Relaxed crystal structures

Li3AsSe3 (R3c), relaxed in r2SCAN:
{"group": "R3c", "cell": {"a": 10.961, "c": 8.835}, "sites": [["Li", "18b", 0.0308, 0.4038, 0], ["As", "6a", 0, 0, 0.4673], ["Se", "18b", 0.104, 0.5499, 0.2506]]}

LiAsSe2 (Cm), relaxed in PBEsol:
{"group": "Cm", "cell": {"a": 5.439, "b": 5.374, "c": 5.639, "beta": 93.24}, "sites": [["Li", "2a", 0, 0, 0], ["As", "2a", 0.4545, 0, 0.566], ["Se", "2a", 0.5033, 0, 0.9808], ["Se", "2a", 0.9999, 0, 0.4811]]}

LiAsSe (P21/m), relaxed in r2SCAN:
{"group": "P2_1/m", "cell": {"a": 4.633, "b": 4.004, "c": 7.504, "beta": 94.82}, "sites": [["Li", "2e", 0.7489, 0.25, 0.0323], ["Se", "2e", 0.2668, 0.25, 0.1701], ["As", "2e", 0.3239, 0.25, 0.4881]]}

LiAsSe (P2/c), relaxed in r2SCAN:
{"group": "P2/c", "cell": {"a": 7.014, "b": 6.511, "c": 6.272, "beta": 91.53}, "sites": [["Li", "2e", 0, 0.0094, 0.25], ["Li", "2e", 0, 0.4891, 0.25], ["Se", "4g", 0.1708, 0.2444, -0.0054], ["As", "4g", 0.5055, 0.1857, 0.0498]]}

LiAsSe2 (P21/c), relaxed in r2SCAN:
{"group": "P2_1/c", "cell": {"a": 11.385, "b": 6.456, "c": 6.001, "beta": 92.59}, "sites": [["Li", "4e", -0.0184, 0.2417, -0.0027], ["Se", "4e", 0.1072, 0.4762, 0.2498], ["As", "4e", 0.3158, 0.4458, 0.2873], ["Se", "4e", 0.3572, 0.4092, 0.6856]]}

Li4As2Se3 (P2/c), relaxed in r2SCAN:
{"group": "P2/c", "cell": {"a": 10.699, "b": 6.25, "c": 6.162, "beta": 108.13}, "sites": [["Li", "4g", 0.1427, 0.0027, 0.0724], ["Li", "4g", 0.1525, 0.497, 0.078], ["Se", "2e", 0, 0.2573, 0.25], ["Se", "4g", 0.2673, 0.2401, 0.8873], ["As", "4g", 0.4999, 0.194, 0.0464]]}

Li2AgAsSe4 (I-42m), relaxed in r2SCAN:
{"group": "I-42m", "cell": {"a": 5.945, "c": 10.939}, "sites": [["As", "2a", 0, 0, 0], ["Ag", "2b", 0, 0, 0.5], ["Li", "4d", 0, 0.5, 0.25], ["Se", "8i", 0.225, 0.225, 0.1263]]}

Li2AgAsSe4 (I-42m), relaxed in PBEsol:
{"group": "I-42m", "cell": {"a": 5.844, "c": 10.987}, "sites": [["As", "2a", 0, 0, 0], ["Ag", "2b", 0, 0, 0.5], ["Li", "4d", 0, 0.5, 0.25], ["Se", "8i", 0.2297, 0.2297, 0.1266]]}

Li5AsSe4 (P21/m), relaxed in r2SCAN:
{"group": "P2_1/m", "cell": {"a": 4.286, "b": 4.048, "c": 23.51, "beta": 93.41}, "sites": [["Li", "2e", 0.7504, 0.25, 0.0012], ["Li", "2e", 0.7917, 0.25, 0.1278], ["Li", "2e", 0.2922, 0.75, 0.1296], ["Li", "2e", 0.8315, 0.25, 0.261], ["Li", "2e", 0.3327, 0.75, 0.2556], ["Se", "2e", 0.271, 0.25, 0.0643], ["Se", "2e", 0.8128, 0.75, 0.1931], ["Se", "2e", 0.3492, 0.25, 0.3145], ["As", "2e", 0.3859, 0.25, 0.4155], ["Se", "2e", 0.736, 0.75, 0.4361]]}

Li2AgAsSe4 (Pmn21), relaxed in r2SCAN:
{"group": "Pmn2_1", "cell": {"a": 8.241, "b": 6.987, "c": 6.778}, "sites": [["Li", "4b", 0.2433, 0.3097, 0], ["Ag", "2a", 0, 0.1524, 0.4831], ["As", "2a", 0, 0.8154, 0.9905], ["Se", "4b", 0.2313, 0.6564, 0.8744], ["Se", "2a", 0, 0.13, 0.8759], ["Se", "2a", 0, 0.7998, 0.3356]]}

Li2AgAsSe4 (I-4), relaxed in r2SCAN:
{"group": "I-4", "cell": {"a": 5.954, "c": 11.212}, "sites": [["As", "2a", 0, 0, 0], ["Li", "2b", 0, 0, 0.5], ["Li", "2c", 0, 0.5, 0.25], ["Ag", "2d", 0, 0.5, 0.75], ["Se", "8g", 0.2203, 0.2349, 0.1202]]}
